Relaxed structures: Pm-3m SrHg(110) on Pm-3m NbO(100)

5 cells of SrHg(110) on 6 of NbO(100), with [1-1-2] along [012]; the film is strained by +1.1% and −4.7% in the plane and +1.8% along its normal. The learned potential PET-MAD placed the film on the substrate, for up to three pairs of terminations. DFT then relaxed up to 6 Å on each side of the interface, with the rest of the substrate held and the rest of the film rigid, and the same atoms of each slab alone.

The interface (25 Hg, 54 Nb, 54 O and 25 Sr atoms), relaxed in r2SCAN+rVV10:
158
Lattice="4.2084 8.4168 0 -8.4168 8.4168 0 0 0 38.4" pbc="T T F"
O -0.009 0.013 6.747
O -4.217 4.221 6.747
O -0.009 4.221 6.747
O -4.217 8.43 6.747
O -0.009 8.43 6.747
O -4.217 12.638 6.747
Nb -0.006 2.119 7.308
Nb -2.117 4.194 7.308
Nb 2.091 4.194 7.308
Nb -4.215 6.328 7.308
Nb -0.006 6.328 7.308
Nb -6.326 8.402 7.308
Nb -2.117 8.402 7.308
Nb 2.091 8.402 7.308
Nb -4.215 10.536 7.308
Nb -0.006 10.536 7.308
Nb -2.117 12.611 7.308
Nb -4.215 14.745 7.308
Nb -2.106 2.11 9.197
Nb -6.314 6.318 9.197
Nb -2.106 6.318 9.197
Nb 2.103 6.318 9.197
Nb -6.314 10.527 9.197
Nb -2.106 10.527 9.197
O -0.003 2.092 9.361
O -2.116 4.212 9.361
O 2.093 4.212 9.361
O -4.211 6.3 9.361
O -0.003 6.3 9.361
O -6.324 8.421 9.361
O -2.116 8.421 9.361
O 2.093 8.421 9.361
O -4.211 10.509 9.361
O -0.003 10.509 9.361
O -2.116 12.629 9.361
O -4.211 14.717 9.361
Nb 0 2.104 11.486
Nb -2.106 4.193 11.486
O -0.003 4.209 11.458
Nb -4.209 6.312 11.486
Nb 0 6.312 11.486
Nb -6.314 8.402 11.486
O -4.211 8.418 11.458
Nb -2.106 8.402 11.486
O -0.003 8.418 11.458
Nb 2.103 8.402 11.486
O 4.205 8.418 11.458
Nb -4.209 10.521 11.486
Nb 0 10.521 11.486
Nb -6.314 12.61 11.486
O -4.211 12.626 11.458
Nb -2.106 12.61 11.486
O -0.003 12.626 11.458
Nb -4.209 14.729 11.486
Nb -6.309 6.311 13.522
Nb -2.103 6.309 13.528
Nb 2.101 6.31 13.523
Nb -6.316 10.51 13.519
Nb -2.103 10.514 13.519
Nb 2.103 10.514 13.526
O -0.001 2.087 13.589
O -2.108 4.203 13.59
O 2.096 4.202 13.575
O -4.208 6.307 13.591
O -0.001 6.308 13.594
O -6.316 8.411 13.591
O -2.104 8.412 13.595
O 2.103 8.411 13.594
O -4.21 10.499 13.581
O -0.001 10.509 13.594
O -2.096 12.621 13.58
O -4.209 14.732 13.576
O -0.003 4.201 15.64
O -4.207 8.406 15.644
O -4.206 12.616 15.606
O 0.001 12.615 15.64
O -4.208 16.829 15.644
Nb -0.005 2.096 15.714
Nb -2.106 4.199 15.709
Nb -4.211 6.304 15.713
Nb -0.005 6.305 15.723
Nb -6.31 8.409 15.715
Nb -2.101 8.405 15.715
O 0.001 8.407 15.656
Nb 2.102 8.414 15.715
Nb -4.204 10.516 15.702
Nb 0.001 10.508 15.72
Nb -6.306 12.618 15.682
Nb -2.109 12.611 15.693
Nb -4.207 14.716 15.692
Nb -2.106 6.312 17.691
Nb 2.148 6.266 17.679
Nb -2.139 10.544 17.672
Nb 2.096 10.506 17.684
Nb -6.258 10.56 17.675
Nb -2.148 14.686 17.679
O 0.017 2.107 17.807
O -2.113 4.198 17.812
O 2.039 4.204 17.754
O -4.226 6.305 17.813
O 0.015 6.308 17.827
O -6.306 8.418 17.814
O -2.102 8.424 17.836
O 2.1 8.394 17.831
O -4.194 10.438 17.785
O -0.018 10.498 17.833
O -2.048 12.607 17.782
O -4.208 14.802 17.757
Sr -0.015 4.174 19.33
Sr -4.232 8.397 19.348
Sr -8.384 8.468 19.299
Sr -0.03 12.614 19.322
Sr 0.022 8.396 19.42
Hg 2.697 5.739 20.616
Hg -5.893 11.009 20.683
Hg -2.413 14.598 20.681
Hg -2.1 6.252 20.774
Hg 2.104 10.468 20.841
Sr -2.222 10.874 22.678
Hg 0.032 2.464 22.886
Sr 0.376 5.838 23.115
Hg 0.686 9.18 23.061
Hg -5.085 12.547 23.103
Sr -2.967 4.133 23.227
Sr 3.724 7.532 23.166
Hg -2.562 7.622 23.175
Sr -5.519 9.078 23.198
Hg -1.663 14.091 23.288
Hg -1.281 4.971 25.908
Sr -4.227 6.654 25.908
Hg 2.086 6.654 25.908
Hg -7.173 8.337 25.908
Sr -0.86 8.337 25.908
Hg -3.806 10.021 25.908
Sr 2.506 10.021 25.908
Sr -6.752 11.704 25.908
Hg -0.439 11.704 25.908
Sr -3.385 13.387 25.908
Sr -2.962 4.127 28.706
Sr 0.405 5.81 28.706
Sr -5.487 9.177 28.706
Sr -2.12 10.86 28.706
Sr -4.645 15.91 28.706
Hg -0.016 2.446 28.786
Hg -2.541 7.496 28.786
Hg 0.825 9.179 28.786
Hg -5.066 12.546 28.786
Hg -1.7 14.229 28.786
Hg -1.285 4.963 31.459
Hg 2.082 6.646 31.459
Hg -7.176 8.329 31.459
Hg -3.81 10.013 31.459
Hg -0.443 11.696 31.459
Sr -4.226 6.648 31.584
Sr -0.859 8.332 31.584
Sr 2.508 10.015 31.584
Sr -6.751 11.698 31.584
Sr -3.384 13.382 31.584

The strained slab of Pm-3m SrHg(110) alone (25 Hg and 25 Sr atoms), relaxed in r2SCAN+rVV10:
50
Lattice="4.2084 8.4168 0 -8.4168 8.4168 0 0 0 25.6" pbc="T T F"
Sr -4.157 6.632 7.121
Sr -0.793 8.32 7.123
Sr 2.58 9.997 7.125
Sr -6.683 11.683 7.115
Sr -3.316 13.368 7.123
Hg -1.218 4.953 7.254
Hg 2.146 6.63 7.253
Hg -7.102 8.317 7.252
Hg -3.746 9.996 7.252
Hg -0.371 11.681 7.252
Hg 0.051 2.426 9.93
Hg -2.476 7.478 9.925
Hg 0.892 9.162 9.922
Hg -5.001 12.531 9.921
Hg -1.632 14.217 9.925
Sr -2.899 4.114 10.01
Sr 0.472 5.796 10.01
Sr -5.421 9.163 10.012
Sr -2.054 10.845 10.01
Sr -4.577 15.892 10.01
Hg -1.216 4.955 12.809
Sr -4.162 6.638 12.809
Hg 2.15 6.638 12.809
Hg -7.108 8.321 12.809
Sr -0.796 8.321 12.809
Hg -3.741 10.005 12.809
Sr 2.571 10.005 12.809
Sr -6.687 11.688 12.809
Hg -0.375 11.688 12.809
Sr -3.321 13.371 12.809
Sr -2.897 4.111 15.608
Sr 0.469 5.794 15.608
Sr -5.422 9.161 15.608
Sr -2.056 10.844 15.608
Sr -4.581 15.895 15.608
Hg 0.048 2.43 15.687
Hg -2.477 7.48 15.687
Hg 0.89 9.163 15.687
Hg -5.002 12.53 15.687
Hg -1.635 14.213 15.687
Hg -1.22 4.947 18.36
Hg 2.147 6.63 18.36
Hg -7.112 8.314 18.36
Hg -3.745 9.997 18.36
Hg -0.378 11.68 18.36
Sr -4.161 6.632 18.485
Sr -0.794 8.316 18.485
Sr 2.572 9.999 18.485
Sr -6.686 11.682 18.485
Sr -3.32 13.366 18.485

The interface (25 Hg, 54 Nb, 54 O and 25 Sr atoms), relaxed in r2SCAN+rVV10:
158
Lattice="4.2084 8.4168 0 -8.4168 8.4168 0 0 0 38.4" pbc="T T F"
O -0.007 2.11 6.855
O -2.112 4.214 6.854
O 2.096 4.214 6.854
O -4.215 6.318 6.855
O -0.007 6.318 6.855
O -6.321 8.422 6.854
O -2.112 8.422 6.854
O 2.096 8.422 6.854
O -4.215 10.527 6.855
O -0.007 10.527 6.855
O -2.112 12.631 6.854
O -4.215 14.735 6.855
Nb -2.105 2.116 6.984
Nb -6.314 6.325 6.984
Nb -2.105 6.325 6.984
Nb 2.103 6.325 6.984
Nb -6.314 10.533 6.984
Nb -2.105 10.533 6.984
Nb -0.005 2.11 8.877
Nb -2.107 4.202 8.877
Nb 2.101 4.202 8.877
Nb -4.213 6.319 8.877
Nb -0.005 6.319 8.877
Nb -6.315 8.41 8.877
Nb -2.107 8.41 8.877
Nb 2.101 8.41 8.877
Nb -4.213 10.527 8.877
Nb -0.005 10.527 8.877
Nb -2.107 12.618 8.877
Nb -4.213 14.736 8.877
O -0.004 0.006 9.046
O -4.212 4.214 9.046
O -0.004 4.214 9.046
O -4.212 8.423 9.046
O -0.004 8.423 9.046
O -4.212 12.631 9.046
Nb -2.107 2.11 11.142
O -0.005 2.107 11.071
O -2.115 4.215 11.07
O 2.093 4.215 11.07
Nb -6.316 6.318 11.142
O -4.213 6.315 11.071
Nb -2.107 6.318 11.142
O -0.005 6.315 11.071
Nb 2.101 6.318 11.142
O -6.324 8.424 11.07
O -2.115 8.424 11.07
O 2.093 8.424 11.07
Nb -6.316 10.526 11.142
O -4.213 10.524 11.071
Nb -2.107 10.526 11.142
O -0.005 10.524 11.071
O -2.115 12.632 11.07
O -4.213 14.732 11.071
Nb -0.005 2.11 13.15
Nb 2.1 4.214 13.148
O -0.005 0.004 13.235
Nb -2.111 4.218 13.186
O -0.005 4.214 13.232
Nb -4.215 6.313 13.161
Nb -0.005 6.317 13.169
Nb -6.317 8.411 13.161
O -4.21 8.418 13.23
Nb -2.108 8.422 13.174
O -0.003 8.422 13.235
Nb 2.1 8.427 13.169
Nb -4.207 10.521 13.159
Nb -0.006 10.524 13.165
O -4.216 12.628 13.228
Nb -2.111 12.632 13.165
O -0.006 12.628 13.249
Nb -4.229 14.735 13.155
O -0.001 2.106 15.244
O 2.101 4.201 15.233
O -2.094 4.214 15.313
O -4.215 6.332 15.257
O -0.001 6.357 15.314
O -6.301 8.401 15.285
O -2.099 8.408 15.288
O 2.086 8.437 15.286
Nb -6.297 10.485 15.339
O -4.209 10.519 15.303
O 0.006 10.507 15.284
O -2.162 12.629 15.275
O -4.223 14.739 15.261
Nb -2.094 2.13 15.365
Nb -2.095 6.313 15.374
Nb 2.086 6.35 15.355
Nb -2.104 10.527 15.361
Nb -2.137 14.728 15.355
Nb 2.04 4.243 17.243
O -0.041 12.606 17.16
Nb 0.122 2.071 17.307
Nb -4.26 6.24 17.31
O -8.382 8.402 17.274
O -0.016 4.169 17.375
Nb -2.118 4.304 17.444
Nb 0.008 6.314 17.449
Nb -6.278 8.4 17.414
Nb -2.057 8.5 17.357
Nb 2.163 8.48 17.376
Nb -4.223 10.479 17.386
Nb -0.001 10.576 17.362
Nb -2.138 12.642 17.372
Nb -4.3 14.723 17.371
O -4.142 8.348 17.523
O -4.301 12.602 17.474
O 0.051 8.443 17.58
Hg -2.296 10.713 19.542
Hg 2.806 7.021 19.89
Hg -3.84 4.048 20.032
Hg -6.522 9.272 20.109
Hg -0.407 5.546 20.27
Sr 0.098 8.761 20.347
Sr -3.374 7.435 20.361
Sr -5.454 12.213 20.406
Sr -2.435 14.31 20.435
Sr -1.085 2.253 20.493
Sr -1.271 11.448 22.933
Hg 0.886 3.033 23.038
Sr -2.138 4.74 23.122
Sr 1.286 6.338 23.094
Sr -8.053 8.128 23.064
Sr -4.628 9.736 23.142
Hg -5.03 6.395 23.21
Hg -1.651 8.074 23.151
Hg 1.628 9.731 23.225
Hg -4.156 13.182 23.22
Sr -0.839 2.187 25.942
Hg -3.785 3.87 25.942
Hg -0.418 5.554 25.942
Sr -3.364 7.237 25.942
Hg 2.948 7.237 25.942
Hg -6.31 8.921 25.942
Sr 0.002 8.921 25.942
Hg -2.943 10.604 25.942
Sr -5.889 12.287 25.942
Sr -2.523 13.971 25.942
Sr -2.099 4.71 28.74
Sr 1.268 6.394 28.74
Sr -7.991 8.077 28.74
Sr -4.624 9.76 28.74
Sr -1.258 11.444 28.74
Hg 0.846 3.029 28.82
Hg -5.045 6.396 28.82
Hg -1.679 8.079 28.82
Hg 1.688 9.762 28.82
Hg -4.204 13.129 28.82
Hg -3.788 3.863 31.493
Hg -0.422 5.546 31.493
Hg 2.945 7.229 31.493
Hg -6.314 8.913 31.493
Hg -2.947 10.596 31.493
Sr -0.838 2.181 31.618
Sr -3.363 7.231 31.618
Sr 0.004 8.915 31.618
Sr -5.888 12.281 31.618
Sr -2.521 13.965 31.618
